Relaxed structures from a DFT study of AlCl3 adsorbed on fluorinated wurtzite ZnO(0001), with 5.6 bridging F per nm²

They can include metastable forms and reference structures, such as a clean host or a free molecule. Learned potentials proposed many of the starting structures, and made any amorphous part.

A slab (F6H6O48Zn48), relaxed in r2SCAN+rVV10 with the first 54 atoms held:
108
Lattice="11.174 0 0 -5.587 9.677 0 0 0 28" pbc="T T F"
H 0.863 1.576 5
H 6.45 1.576 5
H 0.863 4.802 5
H 6.45 4.801 5
H 0.863 8.027 5
H 6.45 8.027 5
O 0.86 1.577 5.964
O 6.447 1.577 5.964
O 3.672 3.197 5.997
O 9.259 3.197 5.997
O 0.86 4.803 5.964
O 6.447 4.803 5.964
O -1.915 6.423 5.997
O 3.672 6.423 5.997
O 0.86 8.028 5.964
O 6.447 8.029 5.964
O -1.915 9.648 5.997
O 3.672 9.649 5.997
Zn 4.475 1.585 6.592
Zn 10.062 1.585 6.592
Zn 1.898 3.19 6.626
Zn 7.486 3.19 6.626
Zn -1.112 4.81 6.592
Zn 4.475 4.81 6.592
Zn -3.688 6.416 6.626
Zn 1.899 6.416 6.626
Zn -1.112 8.036 6.592
Zn 4.475 8.036 6.592
Zn -3.688 9.642 6.626
Zn 1.898 9.642 6.626
O 4.606 1.587 8.586
O 10.193 1.587 8.586
O 1.752 3.179 8.559
O 7.339 3.179 8.559
O -0.981 4.812 8.586
O 4.606 4.812 8.586
O 1.752 6.405 8.559
O 7.339 6.405 8.559
O -0.981 8.038 8.586
O 4.606 8.038 8.586
O -3.836 9.63 8.559
O 1.752 9.63 8.559
Zn 3.638 3.2 9.166
Zn 9.225 3.2 9.166
Zn -1.949 6.425 9.166
Zn 3.638 6.425 9.166
Zn -1.949 9.651 9.166
Zn 3.638 9.651 9.166
Zn 0.864 1.565 9.272
Zn 6.451 1.565 9.272
Zn 0.864 4.791 9.272
Zn 6.451 4.79 9.272
Zn 0.864 8.016 9.272
Zn 6.451 8.016 9.272
O 3.583 3.193 11.127
O 9.169 3.192 11.127
O -2.004 6.418 11.127
O 3.583 6.418 11.127
O -2.004 9.644 11.127
O 3.583 9.644 11.127
O 0.884 1.575 11.23
O 6.471 1.575 11.23
O 0.884 4.801 11.23
O 6.471 4.8 11.23
O 0.884 8.026 11.23
O 6.471 8.026 11.23
Zn 4.554 1.581 11.68
Zn 10.142 1.58 11.68
Zn -1.032 4.806 11.681
Zn 4.555 4.806 11.681
Zn -1.032 8.031 11.681
Zn 4.555 8.031 11.681
Zn 1.781 3.188 11.953
Zn 7.368 3.188 11.954
Zn 1.781 6.413 11.953
Zn 7.367 6.413 11.954
Zn -3.807 9.639 11.953
Zn 1.781 9.639 11.953
O 4.527 1.579 13.609
O 10.114 1.578 13.609
O -1.06 4.803 13.61
O 4.528 4.804 13.609
O -1.06 8.03 13.61
O 4.528 8.03 13.609
O 1.8 3.19 13.959
O 7.387 3.189 13.96
O 1.801 6.415 13.958
O 7.387 6.415 13.959
O -3.787 9.641 13.959
O 1.801 9.64 13.958
Zn 3.714 3.192 14.299
Zn 9.302 3.19 14.298
Zn -1.873 6.416 14.297
Zn 3.715 6.417 14.298
Zn -1.873 9.643 14.296
Zn 3.715 9.642 14.297
Zn 0.686 1.577 14.535
Zn 6.272 1.576 14.535
Zn 0.685 4.803 14.535
Zn 6.272 4.802 14.535
Zn 0.686 8.028 14.534
Zn 6.272 8.029 14.536
F -0.291 3.189 15.629
F 5.295 3.192 15.629
F -0.289 6.416 15.628
F 5.295 6.417 15.629
F -0.29 9.645 15.628
F 5.296 9.641 15.629

A slab (AlCl3F6H6O48Zn48), relaxed in r2SCAN+rVV10 with the first 54 atoms held:
112
Lattice="11.174 0 0 -5.587 9.677 0 0 0 32" pbc="T T F"
H 0.863 1.576 5
H 6.45 1.576 5
H 0.863 4.802 5
H 6.45 4.801 5
H 0.863 8.027 5
H 6.45 8.027 5
O 0.86 1.577 5.964
O 6.447 1.577 5.964
O 3.672 3.197 5.997
O 9.259 3.197 5.997
O 0.86 4.803 5.964
O 6.447 4.803 5.964
O -1.915 6.423 5.997
O 3.672 6.423 5.997
O 0.86 8.028 5.964
O 6.447 8.029 5.964
O -1.915 9.648 5.997
O 3.672 9.649 5.997
Zn 4.475 1.585 6.592
Zn 10.062 1.585 6.592
Zn 1.898 3.19 6.626
Zn 7.486 3.19 6.626
Zn -1.112 4.81 6.592
Zn 4.475 4.81 6.592
Zn -3.688 6.416 6.626
Zn 1.899 6.416 6.626
Zn -1.112 8.036 6.592
Zn 4.475 8.036 6.592
Zn -3.688 9.642 6.626
Zn 1.898 9.642 6.626
O 4.606 1.587 8.586
O 10.193 1.587 8.586
O 1.752 3.179 8.559
O 7.339 3.179 8.559
O -0.981 4.812 8.586
O 4.606 4.812 8.586
O 1.752 6.405 8.559
O 7.339 6.405 8.559
O -0.981 8.038 8.586
O 4.606 8.038 8.586
O -3.836 9.63 8.559
O 1.752 9.63 8.559
Zn 3.638 3.2 9.166
Zn 9.225 3.2 9.166
Zn -1.949 6.425 9.166
Zn 3.638 6.425 9.166
Zn -1.949 9.651 9.166
Zn 3.638 9.651 9.166
Zn 0.864 1.565 9.272
Zn 6.451 1.565 9.272
Zn 0.864 4.791 9.272
Zn 6.451 4.79 9.272
Zn 0.864 8.016 9.272
Zn 6.451 8.016 9.272
O 3.602 3.175 11.141
O 9.186 3.204 11.13
O 3.608 6.381 11.121
O -1.935 6.455 11.134
O 3.598 9.601 11.132
O 0.842 1.556 11.2
O 0.885 4.795 11.197
O 6.484 4.833 11.229
O 0.883 8.009 11.223
O 6.435 8.031 11.219
O -1.98 9.671 11.167
O 6.45 1.59 11.272
Zn 10.119 1.562 11.691
Zn -1.002 4.814 11.716
Zn 4.561 4.789 11.73
Zn 4.54 1.601 11.818
Zn 4.536 7.98 11.764
Zn -1.002 8.069 11.767
Zn 1.754 3.171 11.885
Zn 7.387 3.224 11.905
Zn 1.804 6.383 11.927
Zn 7.42 6.463 11.871
Zn -3.829 9.642 11.903
Zn 1.789 9.613 11.9
O 9.997 1.53 13.614
O -0.998 4.809 13.637
O 4.64 4.693 13.662
O 4.464 7.881 13.703
O -0.964 8.166 13.729
O 4.549 1.64 13.835
O 1.693 3.076 13.816
O -3.645 6.543 13.848
O 1.829 6.343 13.873
O -3.869 9.634 13.876
O 1.774 9.614 13.902
O 7.395 3.294 13.954
Zn 3.589 0.005 14.329
Zn 6.451 1.617 14.286
Zn -1.836 3.213 14.304
Zn 6.434 4.995 14.335
Zn -1.76 6.458 14.309
Zn 3.693 9.55 14.307
Zn 3.542 3.241 14.39
Zn 0.609 1.543 14.506
Zn 3.711 6.234 14.518
Zn 0.832 7.886 14.505
Zn 6.27 8.031 14.532
Zn 0.775 4.733 14.669
F -0.313 3.103 15.642
F 5.592 6.37 15.628
F 5.281 9.613 15.618
F -0.277 6.341 15.652
Cl 2.882 4.587 16.229
F 6.244 1.579 16.337
F 1.023 8.643 16.438
Cl -1.934 9.615 16.726
Al 5.775 0.204 17.246
Cl 6.102 0.353 19.282

A slab (F6H6O48Zn48), relaxed in r2SCAN+rVV10 with the first 54 atoms held:
108
Lattice="11.174 0 0 -5.587 9.677 0 0 0 28" pbc="T T F"
H 0.863 1.576 5
H 6.45 1.576 5
H 0.863 4.802 5
H 6.45 4.801 5
H 0.863 8.027 5
H 6.45 8.027 5
O 0.86 1.577 5.964
O 6.447 1.577 5.964
O 3.672 3.197 5.997
O 9.259 3.197 5.997
O 0.86 4.803 5.964
O 6.447 4.803 5.964
O -1.915 6.423 5.997
O 3.672 6.423 5.997
O 0.86 8.028 5.964
O 6.447 8.029 5.964
O -1.915 9.648 5.997
O 3.672 9.649 5.997
Zn 4.475 1.585 6.592
Zn 10.062 1.585 6.592
Zn 1.898 3.19 6.626
Zn 7.486 3.19 6.626
Zn -1.112 4.81 6.592
Zn 4.475 4.81 6.592
Zn -3.688 6.416 6.626
Zn 1.899 6.416 6.626
Zn -1.112 8.036 6.592
Zn 4.475 8.036 6.592
Zn -3.688 9.642 6.626
Zn 1.898 9.642 6.626
O 4.606 1.587 8.586
O 10.193 1.587 8.586
O 1.752 3.179 8.559
O 7.339 3.179 8.559
O -0.981 4.812 8.586
O 4.606 4.812 8.586
O 1.752 6.405 8.559
O 7.339 6.405 8.559
O -0.981 8.038 8.586
O 4.606 8.038 8.586
O -3.836 9.63 8.559
O 1.752 9.63 8.559
Zn 3.638 3.2 9.166
Zn 9.225 3.2 9.166
Zn -1.949 6.425 9.166
Zn 3.638 6.425 9.166
Zn -1.949 9.651 9.166
Zn 3.638 9.651 9.166
Zn 0.864 1.565 9.272
Zn 6.451 1.565 9.272
Zn 0.864 4.791 9.272
Zn 6.451 4.79 9.272
Zn 0.864 8.016 9.272
Zn 6.451 8.016 9.272
O 9.197 3.231 11.132
O -1.985 6.44 11.119
O 3.635 6.41 11.127
O -2.002 9.635 11.127
O 3.584 9.637 11.149
O 0.851 1.617 11.207
O 3.598 3.148 11.15
O 0.873 4.788 11.231
O 6.467 4.804 11.209
O 0.909 8.022 11.239
O 6.455 8.015 11.202
O 6.454 1.568 11.267
Zn 10.126 1.593 11.696
Zn 4.564 4.776 11.69
Zn -1.019 8.032 11.703
Zn 4.573 8.032 11.747
Zn 4.537 1.537 11.772
Zn -1.033 4.851 11.755
Zn 7.387 3.214 11.894
Zn 1.824 6.38 11.885
Zn 7.381 6.421 11.929
Zn -3.853 9.654 11.854
Zn 1.785 3.186 11.965
Zn 1.789 9.636 11.967
O 10.03 1.622 13.624
O 4.551 4.707 13.622
O -0.944 8.096 13.632
O -1.075 4.952 13.692
O 4.579 8.033 13.683
O 1.643 0.058 13.787
O 4.509 1.41 13.753
O 7.415 3.242 13.894
O 1.917 6.332 13.872
O 7.381 6.393 13.87
O 1.814 3.193 13.967
O 1.766 9.641 14.059
Zn 3.726 3.112 14.333
Zn -1.853 3.291 14.285
Zn 3.818 6.373 14.292
Zn -2.1 9.509 14.281
Zn 3.747 9.642 14.342
Zn 6.346 1.676 14.379
Zn 0.831 7.885 14.356
Zn 0.635 1.61 14.518
Zn 0.71 4.818 14.541
Zn 6.317 4.835 14.492
Zn -1.908 6.583 14.487
Zn 6.409 8.046 14.64
F 5.365 3.059 15.623
F -0.282 3.237 15.625
F 5.349 6.328 15.647
F -0.059 6.507 15.642
F -2.793 8.147 15.645
F 10.891 0.043 15.665

A slab (F6H6O48Zn48), relaxed in r2SCAN+rVV10 with the first 54 atoms held:
108
Lattice="11.174 0 0 -5.587 9.677 0 0 0 28" pbc="T T F"
H 0.863 1.576 5
H 6.45 1.576 5
H 0.863 4.802 5
H 6.45 4.801 5
H 0.863 8.027 5
H 6.45 8.027 5
O 0.86 1.577 5.964
O 6.447 1.577 5.964
O 3.672 3.197 5.997
O 9.259 3.197 5.997
O 0.86 4.803 5.964
O 6.447 4.803 5.964
O -1.915 6.423 5.997
O 3.672 6.423 5.997
O 0.86 8.028 5.964
O 6.447 8.029 5.964
O -1.915 9.648 5.997
O 3.672 9.649 5.997
Zn 4.475 1.585 6.592
Zn 10.062 1.585 6.592
Zn 1.898 3.19 6.626
Zn 7.486 3.19 6.626
Zn -1.112 4.81 6.592
Zn 4.475 4.81 6.592
Zn -3.688 6.416 6.626
Zn 1.899 6.416 6.626
Zn -1.112 8.036 6.592
Zn 4.475 8.036 6.592
Zn -3.688 9.642 6.626
Zn 1.898 9.642 6.626
O 4.606 1.587 8.586
O 10.193 1.587 8.586
O 1.752 3.179 8.559
O 7.339 3.179 8.559
O -0.981 4.812 8.586
O 4.606 4.812 8.586
O 1.752 6.405 8.559
O 7.339 6.405 8.559
O -0.981 8.038 8.586
O 4.606 8.038 8.586
O -3.836 9.63 8.559
O 1.752 9.63 8.559
Zn 3.638 3.2 9.166
Zn 9.225 3.2 9.166
Zn -1.949 6.425 9.166
Zn 3.638 6.425 9.166
Zn -1.949 9.651 9.166
Zn 3.638 9.651 9.166
Zn 0.864 1.565 9.272
Zn 6.451 1.565 9.272
Zn 0.864 4.791 9.272
Zn 6.451 4.79 9.272
Zn 0.864 8.016 9.272
Zn 6.451 8.016 9.272
O 3.619 3.188 11.122
O 9.234 3.189 11.144
O 3.595 6.386 11.127
O -1.956 9.626 11.148
O 3.614 9.664 11.125
O 0.857 1.545 11.203
O 6.493 1.625 11.214
O 0.879 4.77 11.211
O 6.411 4.804 11.228
O -1.966 6.486 11.193
O 6.425 8.004 11.188
O 0.891 8.041 11.266
Zn 4.578 1.591 11.697
Zn -1.018 4.821 11.689
Zn 4.523 8.021 11.713
Zn 10.159 1.558 11.828
Zn 4.511 4.793 11.846
Zn -0.978 8.09 11.842
Zn 7.407 0.019 11.902
Zn 1.806 3.133 11.876
Zn 7.415 3.247 11.89
Zn 1.798 6.374 11.901
Zn 7.319 6.416 11.878
Zn -3.82 9.606 11.851
O 4.651 1.519 13.621
O -1.028 4.926 13.649
O 4.474 7.988 13.615
O 10.157 1.542 13.771
O 1.797 3.052 13.818
O 4.389 4.744 13.786
O -3.818 9.463 13.776
O 7.385 0.143 13.884
O 7.511 3.368 13.871
O 1.71 6.279 13.878
O 7.343 6.407 13.865
Zn -1.96 6.525 14.036
O -0.901 8.119 13.955
Zn 3.589 0.069 14.33
Zn 6.436 1.797 14.317
Zn -1.768 3.229 14.331
Zn 0.791 4.618 14.336
Zn 1.058 8.065 14.388
Zn 3.677 3.016 14.496
Zn 6.227 4.827 14.547
Zn 3.636 6.456 14.507
Zn 6.234 7.983 14.502
Zn 3.717 9.565 14.506
Zn 0.858 1.431 14.612
F 5.526 3.11 15.63
F 2.854 1.426 15.66
F -0.231 3.433 15.659
F 5.405 6.395 15.665
F 2.65 8.02 15.658
F 5.457 9.577 15.675
